Relaxed point defects in TeSeIn2Ge2 (R3m)

Each is one defect in a periodic cell, named by the atoms that it adds and removes. Nearby atoms may have rearranged, and its site needn't be the most stable one. Unless it was free, the lattice is the bulk crystal's, which may come from another functional.

One In vacancy (Ge16In15Se8Te8, charge +1), relaxed in r2SCAN+rVV10:
47
Lattice="2.0507 -10.6559 0 -10.2536 -3.552 0 0 -4.7359 -12.0081" pbc="T T T"
Ge -0.026 -14.175 -11.893
Ge -8.217 -14.199 -11.647
Ge -4.153 -14.196 -11.56
Ge -6.184 -10.638 -11.551
Ge -2.09 -10.62 -11.59
Ge -4.142 -7.088 -11.608
Ge -6.161 -17.773 -11.547
Ge 0.021 -7.103 -11.541
In -8.134 -14.395 -9.043
In -2.075 -10.786 -8.964
In -3.98 -7.11 -8.997
In -3.989 -14.21 -8.923
In -6.182 -10.694 -8.915
In -8.326 -7.193 -8.91
In -0.007 -7.072 -8.903
Te -0.096 -12.449 -7.875
Te -3.587 -4.422 -7.805
Te -6.082 -15.448 -7.456
Te -8.269 -12.029 -7.497
Te -2.026 -8.397 -7.458
Te -6.113 -8.226 -7.492
Te -4.148 -11.856 -7.403
Te -0.03 -4.803 -7.356
Se -4.104 -14.154 -4.256
Se -8.207 -14.184 -4.247
Se -6.167 -10.603 -4.227
Se -2.055 -10.616 -4.213
Se -8.203 -7.052 -4.248
Se -0.017 -7.053 -4.226
Se -4.094 -7.043 -4.226
Se -2.063 -3.468 -4.178
In -8.22 -11.814 -3.064
In -4.123 -11.805 -3.002
In 0.006 -11.755 -2.989
In -6.157 -8.225 -3.016
In -2.048 -8.247 -3.03
In -8.187 -4.699 -3.015
In -4.125 -4.678 -3.002
In 0.007 -4.671 -3.01
Ge -8.176 -11.824 -0.399
Ge -4.147 -11.812 -0.364
Ge -6.178 -8.246 -0.383
Ge -2.135 -8.246 -0.37
Ge -8.222 -4.72 -0.38
Ge -4.153 -4.718 -0.374
Ge -0.035 -4.714 -0.374
Ge -2.056 -1.199 -0.312

One In vacancy (Ge16In15Se8Te8, charge +3), loosely relaxed in r2SCAN+rVV10:
47
Lattice="2.0507 -10.6559 0 -10.2536 -3.552 0 0 -4.7359 -12.0081" pbc="T T T"
Ge -6.137 -17.806 -11.671
Ge -0.024 -14.19 -11.718
Ge -8.154 -14.19 -11.563
Ge -4.104 -14.236 -11.557
Ge 0.039 -7.064 -11.647
Ge -6.114 -10.682 -11.52
Ge -2.042 -10.645 -11.539
Ge -4.111 -7.141 -11.547
In -7.964 -7.063 -9.063
Te 0.385 -14.473 -8.983
In 0.015 -7.378 -9.039
In -8.055 -14.205 -8.941
In -4.065 -14.249 -8.928
In -2.071 -10.777 -8.919
In -6.135 -10.739 -8.877
In -4.104 -7.295 -8.919
Te 0.125 -12.065 -7.543
Te -3.874 -4.79 -7.522
Te -6.103 -15.521 -7.371
Te -4.078 -11.936 -7.353
Te -1.987 -8.368 -7.379
Te -8.239 -11.869 -7.343
Te -6.208 -8.357 -7.338
Se -8.171 -14.175 -4.214
Se -4.033 -14.196 -4.239
Se -6.118 -10.622 -4.2
Se -2.004 -10.62 -4.229
Se -8.186 -7.095 -4.22
Se -4.055 -7.062 -4.226
Se 0.025 -7.043 -4.177
Se -2 -3.522 -4.176
In -8.176 -11.803 -3.02
In -4.052 -11.827 -3.031
In 0.036 -11.803 -3.004
In -2.016 -8.26 -3.005
In -6.108 -8.243 -3.007
In -8.146 -4.72 -3.048
In -4.052 -4.716 -2.976
In 0.044 -4.687 -2.95
Ge -8.175 -11.81 -0.363
Ge -4.079 -11.844 -0.369
Ge -6.125 -8.277 -0.366
Ge -2.114 -8.251 -0.353
Ge -8.137 -4.769 -0.399
Ge -4.099 -4.75 -0.342
Ge 0.016 -4.74 -0.302
Ge -2.075 -1.21 -0.347

One In vacancy (Ge16In15Se8Te8, charge -1), relaxed in r2SCAN+rVV10:
47
Lattice="2.0507 -10.6559 0 -10.2536 -3.552 0 0 -4.7359 -12.0081" pbc="T T T"
Ge -8.129 -14.08 -11.716
Ge -2.13 -10.552 -11.723
Ge -6.144 -10.581 -11.562
Ge -6.168 -17.7 -11.497
Ge -4.108 -14.144 -11.522
Ge 0.004 -13.876 -11.536
Ge 0.003 -7.04 -11.503
Ge -4.124 -7.029 -11.446
In -8.201 -14.419 -9.15
In -2.023 -10.881 -9.143
Te 0.018 -12.873 -8.963
In -4.004 -14.41 -8.873
In -6.148 -10.847 -8.926
In 0.007 -7.105 -8.869
In -8.342 -7.267 -8.848
In -4.093 -7.244 -8.8
Te -6.215 -15.479 -7.482
Te -8.253 -12.121 -7.521
Te -4.014 -11.966 -7.481
Te -1.942 -8.599 -7.521
Te -6.215 -8.475 -7.45
Te -4 -4.873 -7.444
Te -0.107 -4.843 -7.374
Se -4.152 -14.097 -4.268
Se -4.041 -6.982 -4.308
Se -8.252 -14.166 -4.172
Se -6.118 -10.581 -4.234
Se -2.028 -10.626 -4.181
Se -8.175 -6.995 -4.242
Se 0.008 -7.012 -4.234
Se -2.061 -3.335 -4.088
In -6.079 -8.174 -3.072
In -2.047 -8.222 -3.052
In -8.186 -11.764 -3.046
In -8.196 -4.651 -2.97
In -4.15 -4.623 -3.048
In 0.023 -4.623 -3.024
In -4.102 -11.78 -2.945
In -0.012 -11.662 -2.761
Ge -8.142 -11.717 -0.43
Ge -6.084 -8.165 -0.44
Ge -2.129 -8.186 -0.436
Ge -4.171 -4.589 -0.419
Ge -0.019 -4.646 -0.4
Ge -4.12 -11.772 -0.301
Ge -8.223 -4.661 -0.329
Ge -2.072 -0.994 -0.09

One In vacancy (Ge16In15Se8Te8, charge -3), relaxed in r2SCAN+rVV10:
47
Lattice="2.0507 -10.6559 0 -10.2536 -3.552 0 0 -4.7359 -12.0081" pbc="T T T"
Ge -6.178 -17.717 -11.576
Ge -8.199 -14.218 -11.63
Ge -4.115 -14.168 -11.62
Ge -6.169 -10.655 -11.643
Ge -2.089 -10.674 -11.626
Ge -4.089 -7.127 -11.623
Ge -0.049 -7.1 -11.588
Ge -0.019 -14.211 -11.038
In -8.271 -14.275 -9.001
In -4.043 -14.323 -8.993
In -6.172 -10.7 -9.004
In -1.977 -10.745 -8.997
In -4.121 -7.111 -8.993
In -8.346 -7.188 -8.935
In -0.045 -7.031 -8.943
Te -3.822 -4.666 -7.865
Te 0.023 -12.184 -7.825
Te -4.105 -11.899 -7.556
Te -6.156 -15.417 -7.527
Te -8.224 -11.89 -7.531
Te -2.068 -8.364 -7.528
Te -6.175 -8.327 -7.528
Te -0.126 -4.729 -7.479
Se -4.095 -14.146 -4.274
Se -4.055 -7.07 -4.282
Se -8.197 -7.037 -4.263
Se -2.033 -3.501 -4.274
Se -8.199 -14.151 -4.213
Se -6.126 -10.608 -4.238
Se -2.012 -10.619 -4.216
Se 0.035 -7.077 -4.201
In -6.118 -8.221 -3.058
In -4.079 -4.7 -3.077
In -4.072 -11.789 -3
In -8.186 -4.676 -3.008
In 0.009 -4.688 -3.023
In -8.169 -11.8 -2.917
In 0.029 -11.808 -2.931
In -2.012 -8.258 -2.935
Ge -4.105 -11.826 -0.362
Ge -6.177 -8.277 -0.432
Ge -8.242 -4.704 -0.368
Ge -4.123 -4.733 -0.442
Ge -0.022 -4.728 -0.382
Ge -8.316 -11.875 -0.294
Ge -1.97 -8.339 -0.304
Ge -2.087 -1.075 -0.298

One In vacancy (Ge16In15Se8Te8, charge +2, atomic moments summing to 0.6 μB), loosely relaxed in r2SCAN+rVV10:
47
Lattice="2.0507 -10.6559 0 -10.2536 -3.552 0 0 -4.7359 -12.0081" pbc="T T T"
Ge -6.064 -17.75 -11.723
Ge 0.177 -14.238 -11.657
Ge 0.067 -7.062 -11.684
Ge -8.123 -14.224 -11.568
Ge -4.042 -14.239 -11.503
Ge -6.095 -10.677 -11.544
Ge -1.995 -10.655 -11.519
Ge -4.06 -7.106 -11.497
In -8.362 -7.021 -9.109
In -0.181 -7.194 -9.042
Te -1.166 -4.012 -9.003
In -4.049 -14.3 -8.863
In -8.214 -14.246 -8.935
In -2.072 -10.804 -8.901
In -6.218 -10.721 -8.92
In -4.234 -7.146 -8.842
Te 0.067 -12.239 -7.573
Te -8.377 -11.836 -7.46
Te -6.439 -8.32 -7.476
Te -6.197 -15.462 -7.402
Te -4.163 -11.898 -7.4
Te -2.106 -8.363 -7.396
Te -4.068 -4.806 -7.293
Se -8.165 -14.185 -4.262
Se -6.074 -10.611 -4.264
Se -1.973 -10.602 -4.269
Se -4.011 -14.201 -4.217
Se -8.153 -7.106 -4.193
Se 0.013 -7.035 -4.184
Se -1.982 -3.541 -4.191
Se -4.007 -7.09 -4.113
In -8.142 -11.789 -3.108
In -4.02 -11.803 -3.051
In -8.152 -4.71 -3.056
In 0.041 -11.813 -3.036
In -6.089 -8.282 -2.971
In -1.952 -8.302 -2.91
In -4.025 -4.705 -2.934
In 0.057 -4.686 -2.943
Ge -8.094 -11.805 -0.482
Ge -4.004 -11.822 -0.389
Ge -8.11 -4.734 -0.408
Ge -2.033 -1.212 -0.395
Ge -6.08 -8.295 -0.33
Ge -4.056 -4.728 -0.293
Ge 0.059 -4.748 -0.292
Ge -1.986 -8.303 -0.239

One In vacancy (Ge16In15Se8Te8, charge -2, atomic moments summing to 0.6 μB), loosely relaxed in r2SCAN+rVV10:
47
Lattice="2.0507 -10.6559 0 -10.2536 -3.552 0 0 -4.7359 -12.0081" pbc="T T T"
Ge -8.147 -14.15 -11.661
Ge -2.127 -10.62 -11.675
Ge -4.17 -14.153 -11.638
Ge -6.179 -10.639 -11.585
Ge -4.126 -7.155 -11.606
Ge -6.194 -17.712 -11.532
Ge -0.05 -7.09 -11.532
Ge -0.079 -14.123 -11.04
In -1.989 -10.719 -9.065
In -4.051 -14.33 -9.021
In -8.076 -14.161 -9.049
In -4.107 -7.273 -8.981
In -6.117 -10.729 -8.924
In -8.33 -7.186 -8.89
In -0.013 -7.046 -8.889
Te 0.141 -12.345 -8.422
Te -3.634 -4.659 -8.318
Te -6.095 -15.422 -7.464
Te -4.007 -11.937 -7.52
Te -2.006 -8.433 -7.468
Te -8.21 -11.9 -7.433
Te -6.173 -8.329 -7.444
Te -0.116 -4.736 -7.427
Se -4.142 -14.159 -4.282
Se -4.016 -7.099 -4.286
Se -8.23 -7.011 -4.281
Se -8.255 -14.169 -4.154
Se -6.181 -10.638 -4.195
Se -2.037 -10.641 -4.178
Se 0.009 -7.065 -4.181
Se -2.072 -3.466 -4.202
In -6.139 -8.203 -3.115
In -4.137 -4.722 -3.091
In -4.11 -11.818 -2.974
In -8.212 -4.683 -2.968
In -0.004 -4.668 -3.005
In -8.225 -11.811 -2.88
In -2 -8.285 -2.92
In -0.018 -11.797 -2.839
Ge -6.173 -8.209 -0.501
Ge -4.181 -4.726 -0.477
Ge -0.021 -4.703 -0.365
Ge -4.134 -11.821 -0.337
Ge -2.036 -8.295 -0.282
Ge -8.256 -4.695 -0.319
Ge -8.316 -11.825 -0.238
Ge -2.113 -1.073 -0.189

One Ge vacancy (Ge15In16Se8Te8, charge -2), loosely relaxed in r2SCAN+rVV10:
47
Lattice="2.0507 -10.6559 0 -10.2536 -3.552 0 0 -4.7359 -12.0081" pbc="T T T"
Ge -2.143 -10.627 -11.656
Ge -6.059 -17.719 -11.566
Ge -8.112 -14.18 -11.608
Ge -4.18 -14.151 -11.631
Ge -4.095 -7.19 -11.566
Ge 0.006 -7.197 -11.551
Ge -6.169 -10.655 -11.542
In 0.011 -14.207 -10.572
In -4.206 -14.264 -9.011
In -8.108 -14.148 -8.993
In -2.111 -10.612 -9.04
In -8.152 -7.142 -8.953
In -6.151 -10.711 -8.879
In -4.134 -7.244 -8.943
In 0.034 -7.199 -8.931
Te 0.016 -12.175 -8.232
Te -3.839 -4.625 -8.162
Te -0.293 -4.613 -8.072
Te -4.056 -11.909 -7.456
Te -6.161 -15.443 -7.395
Te -2.032 -8.35 -7.397
Te -6.179 -8.335 -7.354
Te -8.209 -11.885 -7.336
Se -4.134 -14.156 -4.263
Se -8.244 -7.023 -4.259
Se -4.007 -7.109 -4.192
Se -8.251 -14.159 -4.057
Se -6.204 -10.652 -4.094
Se -1.981 -10.61 -4.132
Se 0.009 -7.1 -4.108
Se -2.056 -3.43 -4.108
In -6.16 -8.196 -3.061
In -4.057 -11.802 -2.97
In -4.138 -4.706 -3.046
In 0.003 -4.695 -2.961
In -8.196 -4.691 -2.936
In -2.001 -8.283 -2.784
In -8.237 -11.815 -2.739
In -0.009 -11.768 -2.706
Ge -6.186 -8.216 -0.452
Ge -4.189 -4.734 -0.435
Ge -4.042 -11.813 -0.344
Ge 0.009 -4.791 -0.341
Ge -8.219 -4.725 -0.289
Ge -8.222 -11.865 -0.095
Ge -2.007 -8.321 -0.142
Ge -2.051 -1.15 -0.052

One Ge vacancy (Ge15In16Se8Te8, charge -4), loosely relaxed in r2SCAN+rVV10:
47
Lattice="2.0507 -10.6559 0 -10.2536 -3.552 0 0 -4.7359 -12.0081" pbc="T T T"
Ge -6.248 -17.682 -11.662
Ge -8.173 -14.254 -11.669
Ge -3.971 -14.173 -11.665
Ge -2.018 -10.776 -11.67
Ge -4.035 -7.113 -11.65
Ge -0.11 -7.063 -11.654
Ge -6.159 -10.658 -11.625
In -0.062 -14.255 -9.749
In -4.074 -14.295 -9.033
In -8.229 -14.24 -9.037
In -6.164 -10.71 -8.991
In -2.011 -10.704 -9.035
In -8.256 -7.16 -9.034
In -4.12 -7.15 -9.016
In -0.023 -7.127 -9.019
Te 0.016 -11.993 -7.637
Te -4.019 -4.763 -7.605
Te -0.128 -4.719 -7.648
Te -6.154 -15.428 -7.524
Te -8.224 -11.882 -7.494
Te -4.088 -11.898 -7.529
Te -2.06 -8.358 -7.498
Te -6.187 -8.329 -7.508
Se -4.096 -7.043 -4.281
Se -8.217 -14.141 -4.17
Se -4.106 -14.145 -4.205
Se -6.131 -10.597 -4.189
Se -2.017 -10.606 -4.192
Se 0.022 -7.058 -4.226
Se -8.209 -7.044 -4.213
Se -2.055 -3.519 -4.237
In -4.058 -11.761 -2.965
In -6.113 -8.214 -3.011
In -8.221 -4.671 -2.97
In -4.088 -4.712 -3.016
In -0.015 -4.718 -2.995
In -2.032 -8.225 -2.853
In -8.204 -11.773 -2.828
In 0.003 -11.819 -2.829
Ge -6.11 -8.292 -0.377
Ge -4.08 -4.765 -0.376
Ge 0.005 -4.716 -0.354
Ge -4.099 -11.852 -0.33
Ge -8.25 -4.705 -0.33
Ge -8.567 -11.958 -0.171
Ge -1.635 -8.512 -0.182
Ge -2.118 -0.813 -0.16

One Ge vacancy (Ge15In16Se8Te8, charge -1, atomic moments summing to 0.6 μB), relaxed in r2SCAN+rVV10:
47
Lattice="2.0507 -10.6559 0 -10.2536 -3.552 0 0 -4.7359 -12.0081" pbc="T T T"
Ge -8.154 -14.166 -11.579
Ge -4.188 -14.141 -11.623
Ge -2.156 -10.625 -11.638
Ge -4.124 -7.163 -11.555
Ge -6.061 -17.74 -11.539
Ge -6.168 -10.654 -11.526
Ge 0.02 -7.19 -11.534
In -0.006 -14.202 -10.526
In -8.097 -14.155 -8.968
In -4.198 -14.237 -9.006
In -2.118 -10.622 -9.024
In -6.142 -10.71 -8.865
In -4.117 -7.251 -8.937
In 0.04 -7.196 -8.916
In -8.142 -7.147 -8.928
Te 0.018 -12.187 -8.203
Te -3.814 -4.61 -8.173
Te -0.284 -4.611 -8.05
Te -6.137 -15.444 -7.39
Te -4.054 -11.904 -7.425
Te -2.023 -8.352 -7.391
Te -8.207 -11.884 -7.327
Te -6.16 -8.327 -7.342
Se -4.132 -14.158 -4.267
Se -8.245 -7.028 -4.264
Se -4.016 -7.112 -4.187
Se -8.246 -14.164 -4.085
Se -6.212 -10.655 -4.101
Se -1.996 -10.604 -4.141
Se -0.002 -7.101 -4.117
Se -2.056 -3.436 -4.127
In -6.169 -8.204 -3.066
In -4.135 -4.705 -3.055
In -4.067 -11.808 -2.984
In 0.002 -4.695 -2.978
In -8.194 -4.695 -2.949
In -8.249 -11.826 -2.785
In -0.012 -11.766 -2.764
In -2.01 -8.282 -2.789
Ge -6.191 -8.223 -0.454
Ge -4.061 -11.79 -0.355
Ge -0.02 -4.792 -0.353
Ge -4.182 -4.728 -0.441
Ge -8.21 -4.732 -0.301
Ge -8.183 -11.86 -0.131
Ge -2.001 -8.324 -0.144
Ge -2.032 -1.184 -0.107

One Ge vacancy (Ge15In16Se8Te8, charge -3, atomic moments summing to 0.6 μB), loosely relaxed in r2SCAN+rVV10:
47
Lattice="2.0507 -10.6559 0 -10.2536 -3.552 0 0 -4.7359 -12.0081" pbc="T T T"
Ge -4.107 -14.152 -11.662
Ge -2.103 -10.683 -11.675
Ge -6.134 -17.704 -11.61
Ge -8.136 -14.215 -11.631
Ge -6.174 -10.662 -11.565
Ge -4.076 -7.175 -11.601
Ge -0.037 -7.16 -11.586
In 0.017 -14.25 -10.22
In -2.065 -10.642 -9.055
In -4.152 -14.264 -9.04
In -8.145 -14.169 -9.011
In -4.131 -7.221 -8.976
In 0.03 -7.178 -8.961
In -8.175 -7.142 -8.99
In -6.155 -10.708 -8.912
Te 0.025 -12.078 -7.96
Te -3.914 -4.685 -7.936
Te -0.187 -4.669 -7.857
Te -6.143 -15.429 -7.452
Te -4.056 -11.899 -7.493
Te -8.204 -11.882 -7.376
Te -2.036 -8.355 -7.443
Te -6.18 -8.331 -7.404
Se -4.061 -7.073 -4.253
Se -8.245 -7.026 -4.254
Se -4.135 -14.149 -4.25
Se -6.157 -10.611 -4.152
Se 0.015 -7.086 -4.15
Se -2.071 -3.472 -4.161
Se -8.25 -14.149 -4.085
Se -1.988 -10.612 -4.147
In -6.15 -8.191 -3.054
In -4.062 -11.784 -2.973
In -4.136 -4.711 -3.042
In -0.016 -4.703 -2.982
In -8.211 -4.685 -2.95
In -8.21 -11.786 -2.772
In -2.029 -8.251 -2.829
In -0.007 -11.791 -2.743
Ge -6.17 -8.241 -0.434
Ge -4.164 -4.755 -0.419
Ge 0.011 -4.769 -0.352
Ge -4.064 -11.83 -0.343
Ge -8.235 -4.722 -0.304
Ge -1.873 -8.39 -0.166
Ge -8.365 -11.905 -0.109
Ge -2.079 -1.044 -0.073

One Te vacancy (Ge16In16Se8Te7, charge +2), relaxed in r2SCAN+rVV10:
47
Lattice="2.0507 -10.6559 0 -10.2536 -3.552 0 0 -4.7359 -12.0081" pbc="T T T"
Ge -6.16 -17.769 -11.721
Ge 0.016 -14.212 -11.746
Ge -0.007 -7.034 -11.699
Ge -8.185 -14.187 -11.582
Ge -4.092 -14.216 -11.551
Ge -6.131 -10.666 -11.568
Ge -4.121 -7.115 -11.593
Ge -2.055 -10.647 -11.546
In -0.243 -14.169 -9.142
In -0.039 -7.33 -9.086
In -7.981 -7.034 -9.119
In -8.192 -14.253 -8.957
In -4.136 -7.196 -8.954
In -4.074 -14.284 -8.9
In -6.16 -10.729 -8.939
In -2.063 -10.742 -8.906
Te 0.065 -11.996 -7.458
Te -6.179 -15.511 -7.42
Te -4.118 -11.918 -7.404
Te -8.275 -11.842 -7.44
Te -6.248 -8.355 -7.417
Te -2.037 -8.314 -7.423
Te -3.995 -4.845 -7.412
Se -8.194 -14.146 -4.255
Se -6.144 -10.581 -4.261
Se -2.049 -10.573 -4.268
Se -2.032 -3.519 -4.251
Se -4.078 -14.153 -4.247
Se -8.211 -7.075 -4.224
Se -4.114 -7.038 -4.248
Se -0.019 -7.025 -4.204
In -8.19 -11.768 -3.065
In -4.088 -11.776 -3.059
In -0.002 -11.796 -3.085
In -8.186 -4.689 -3.066
In -6.14 -8.233 -3.003
In -2.074 -8.225 -3.022
In -4.084 -4.683 -3.011
In -0.002 -4.668 -2.98
Ge -8.199 -11.792 -0.428
Ge -4.092 -11.812 -0.411
Ge -6.137 -8.281 -0.364
Ge -2.09 -8.254 -0.38
Ge -8.164 -4.747 -0.426
Ge -4.105 -4.733 -0.371
Ge -2.101 -1.189 -0.445
Ge -0.009 -4.723 -0.333

One Te vacancy (Ge16In16Se8Te7, charge -2), relaxed in r2SCAN+rVV10:
47
Lattice="2.0507 -10.6559 0 -10.2536 -3.552 0 0 -4.7359 -12.0081" pbc="T T T"
Ge -6.211 -17.745 -11.575
Ge -8.253 -14.201 -11.613
Ge -4.14 -14.183 -11.608
Ge -6.225 -10.612 -11.586
Ge -2.097 -10.636 -11.594
Ge -4.134 -7.063 -11.621
Ge -0.048 -7.026 -11.558
Ge -0.069 -14.176 -11.477
In -4.093 -14.35 -8.975
In -8.207 -14.279 -8.978
In -1.954 -10.666 -8.959
In -8.404 -7.698 -8.965
In -4.064 -7.128 -8.983
In -6.145 -10.708 -8.934
In 0.331 -6.559 -8.946
In 0.495 -14.586 -8.826
Te -6.209 -15.752 -7.664
Te -1.791 -8.117 -7.675
Te 0.037 -11.997 -7.542
Te -4.047 -11.922 -7.53
Te -4.036 -4.762 -7.526
Te -8.148 -11.947 -7.439
Te -6.014 -8.368 -7.415
Se -8.221 -14.16 -4.27
Se -4.11 -14.144 -4.288
Se -2.079 -10.572 -4.282
Se -8.256 -7.094 -4.277
Se -4.157 -7.034 -4.295
Se -6.177 -10.6 -4.228
Se -0.039 -7.039 -4.224
Se -2.069 -3.508 -4.248
In -8.205 -4.705 -3.07
In -8.237 -11.806 -3.006
In -4.104 -11.79 -3.02
In -0.03 -11.768 -3.03
In -6.18 -8.228 -3.018
In -2.119 -8.217 -3.024
In -4.129 -4.689 -3.026
In -0.031 -4.683 -2.967
Ge -8.272 -4.692 -0.452
Ge -8.29 -11.835 -0.393
Ge -4.168 -11.814 -0.385
Ge -2.092 -8.26 -0.397
Ge -6.208 -8.248 -0.376
Ge -4.159 -4.703 -0.38
Ge -2.101 -1.109 -0.411
Ge -0.056 -4.668 -0.334

One Te vacancy (Ge16In16Se8Te7, charge -1, atomic moments summing to 0.6 μB), relaxed in r2SCAN+rVV10:
47
Lattice="2.0507 -10.6559 0 -10.2536 -3.552 0 0 -4.7359 -12.0081" pbc="T T T"
Ge -6.173 -17.769 -11.582
Ge -8.221 -14.203 -11.606
Ge -4.112 -14.205 -11.592
Ge -6.193 -10.627 -11.606
Ge -2.062 -10.645 -11.576
Ge -4.114 -7.08 -11.62
Ge -0.014 -7.035 -11.558
Ge -0.019 -14.203 -11.546
In -4.064 -14.343 -8.958
In -8.216 -14.217 -8.974
In -6.152 -10.701 -8.963
In -8.478 -7.553 -8.955
In -4.115 -7.155 -8.983
In 0.359 -14.554 -8.903
In -1.95 -10.707 -8.942
In 0.131 -6.517 -8.939
Te -6.212 -15.652 -7.61
Te -1.875 -8.174 -7.624
Te 0.079 -12.037 -7.524
Te -4.076 -11.91 -7.52
Te -8.26 -11.82 -7.505
Te -6.144 -8.34 -7.458
Te -4.018 -4.8 -7.479
Se -8.219 -14.15 -4.276
Se -4.093 -14.158 -4.283
Se -2.074 -10.587 -4.275
Se -8.241 -7.097 -4.267
Se -4.125 -7.054 -4.264
Se -2.049 -3.52 -4.259
Se -6.167 -10.606 -4.25
Se -0.03 -7.036 -4.201
In -0.023 -11.788 -3.051
In -8.204 -4.701 -3.083
In -8.216 -11.798 -3.016
In -4.108 -11.799 -3.029
In -6.166 -8.244 -3.018
In -2.088 -8.241 -3.004
In -4.106 -4.696 -3.022
In -0.018 -4.674 -2.959
Ge -8.245 -4.708 -0.46
Ge -8.233 -11.837 -0.393
Ge -4.141 -11.826 -0.387
Ge -6.174 -8.265 -0.374
Ge -2.069 -8.272 -0.37
Ge -4.125 -4.718 -0.376
Ge -2.072 -1.149 -0.424
Ge -0.027 -4.678 -0.324

One Se vacancy (Ge16In16Se7Te8, charge +2), relaxed in r2SCAN+rVV10:
47
Lattice="2.0507 -10.6559 0 -10.2536 -3.552 0 0 -4.7359 -12.0081" pbc="T T T"
Ge 0.001 -14.21 -11.68
Ge -6.148 -17.772 -11.617
Ge -8.166 -14.235 -11.639
Ge -4.105 -14.217 -11.623
Ge -6.169 -10.679 -11.599
Ge -2.064 -10.696 -11.578
Ge -4.151 -7.085 -11.56
Ge 0.035 -7.095 -11.559
In -8.179 -14.259 -9.003
In -4.106 -14.252 -8.995
In -0.009 -14.278 -9.045
In -6.168 -10.708 -8.957
In -8.218 -7.163 -8.991
In -2.08 -10.712 -8.946
In -0.015 -7.151 -8.924
In -4.121 -7.145 -8.925
Te 0.016 -11.917 -7.56
Te -6.142 -15.454 -7.514
Te -8.208 -11.917 -7.49
Te -4.118 -11.906 -7.48
Te -6.177 -8.343 -7.484
Te -2.066 -8.347 -7.469
Te -4.089 -4.751 -7.503
Te -0.03 -4.762 -7.498
Se -8.235 -14.176 -4.32
Se -4.122 -14.159 -4.298
Se -6.099 -10.608 -4.332
Se -2.025 -10.573 -4.282
Se -8.194 -7.061 -4.305
Se -4.083 -6.98 -4.325
Se 0.037 -7.03 -4.274
In -8.114 -11.796 -3.079
In -6.096 -8.27 -3.086
In -2.051 -8.17 -3.054
In -4.073 -11.787 -3.048
In -8.254 -4.699 -3.05
In -0.006 -11.515 -2.907
In -4.425 -4.824 -2.877
In 0.324 -4.843 -2.87
Ge -8.189 -11.853 -0.441
Ge -4.127 -11.831 -0.417
Ge -6.144 -8.285 -0.438
Ge -2.076 -8.294 -0.427
Ge -8.201 -4.73 -0.41
Ge -4.101 -4.713 -0.28
Ge -0.028 -4.725 -0.267
Ge -2.06 -1.246 -0.3

One Se vacancy (Ge16In16Se7Te8, charge -2), relaxed in r2SCAN+rVV10:
47
Lattice="2.0507 -10.6559 0 -10.2536 -3.552 0 0 -4.7359 -12.0081" pbc="T T T"
Ge 0.037 -14.277 -11.668
Ge -6.113 -17.793 -11.581
Ge -8.169 -14.235 -11.623
Ge -4.055 -14.236 -11.584
Ge -6.095 -10.671 -11.636
Ge -1.977 -10.64 -11.627
Ge 0.028 -7.182 -11.6
Ge -4.047 -7.138 -11.55
In -8.104 -14.285 -9.002
In 0.017 -14.283 -9.035
In -6.132 -10.69 -9.006
In -2.042 -10.673 -9.019
In 0 -7.175 -8.983
In -4.086 -14.269 -8.948
In -8.191 -7.147 -8.942
In -4.098 -7.129 -8.929
Te 0.032 -11.898 -7.556
Te -8.172 -11.911 -7.502
Te -4.077 -11.877 -7.495
Te -0.003 -4.796 -7.466
Te -6.11 -15.456 -7.401
Te -6.138 -8.352 -7.445
Te -2.04 -8.341 -7.449
Te -4.054 -4.747 -7.427
Se -4.281 -14.101 -4.239
Se -6.212 -10.575 -4.195
Se -2.139 -10.548 -4.202
Se -8.132 -7.067 -4.214
Se 0.024 -7.06 -4.213
Se -8.437 -14.382 -4.112
Se -4.019 -6.78 -4.118
In -0.357 -4.428 -3.294
In -0.325 -12.341 -3.094
In -3.944 -4.171 -3.09
In -8.275 -11.887 -3.035
In -4.163 -11.76 -3.016
In -2.037 -8.175 -3.016
In -6.087 -8.147 -3.018
In -8.292 -4.736 -3.011
Ge 0.069 -4.766 -0.561
Ge -4.058 -4.73 -0.458
Ge -2.02 -1.261 -0.463
Ge -8.163 -11.874 -0.396
Ge -4.059 -11.868 -0.371
Ge -6.106 -8.31 -0.386
Ge -2.019 -8.282 -0.378
Ge -8.196 -4.769 -0.371

One Se vacancy (Ge16In16Se7Te8, charge -4), relaxed in r2SCAN+rVV10:
47
Lattice="2.0507 -10.6559 0 -10.2536 -3.552 0 0 -4.7359 -12.0081" pbc="T T T"
Ge 0.015 -14.349 -11.746
Ge -4.018 -7.167 -11.674
Ge -6.14 -17.786 -11.59
Ge -4.076 -14.233 -11.584
Ge -2.017 -10.647 -11.554
Ge -0.044 -7.149 -11.636
Ge -8.224 -14.203 -11.521
Ge -6.157 -10.679 -11.491
In -0.001 -14.336 -9.098
In -4.108 -7.225 -9.058
In -4.111 -14.269 -8.951
In -2.05 -10.717 -8.951
In 0.003 -7.198 -9.008
In -8.201 -7.13 -8.951
In -8.179 -14.296 -8.878
In -6.285 -10.796 -8.879
Te -0.01 -12.012 -7.457
Te -6.153 -8.365 -7.467
Te -2.069 -8.336 -7.461
Te -4.076 -4.833 -7.511
Te -0.012 -4.806 -7.486
Te -6.102 -15.464 -7.357
Te -4.117 -11.908 -7.442
Te -8.317 -11.95 -7.31
Se -4.117 -14.095 -4.172
Se -6.144 -10.477 -4.153
Se -2.147 -10.451 -4.214
Se -4.088 -6.884 -4.175
Se -8.121 -14.027 -4.147
Se -8.148 -7.028 -4.126
Se 0.014 -6.989 -4.147
In -0.032 -12.471 -3.802
In -0.452 -4.373 -3.208
In -3.686 -4.312 -3.085
In -8.192 -11.705 -2.978
In -4.076 -11.733 -3.023
In -2.079 -8.142 -3.011
In -8.193 -4.639 -3
In -6.089 -8.092 -2.949
Ge -2.038 -1.308 -0.78
Ge 0.024 -4.767 -0.507
Ge -4.067 -11.872 -0.377
Ge -2.03 -8.271 -0.364
Ge -4.13 -4.827 -0.444
Ge -8.204 -11.828 -0.346
Ge -6.155 -8.293 -0.313
Ge -8.217 -4.785 -0.349
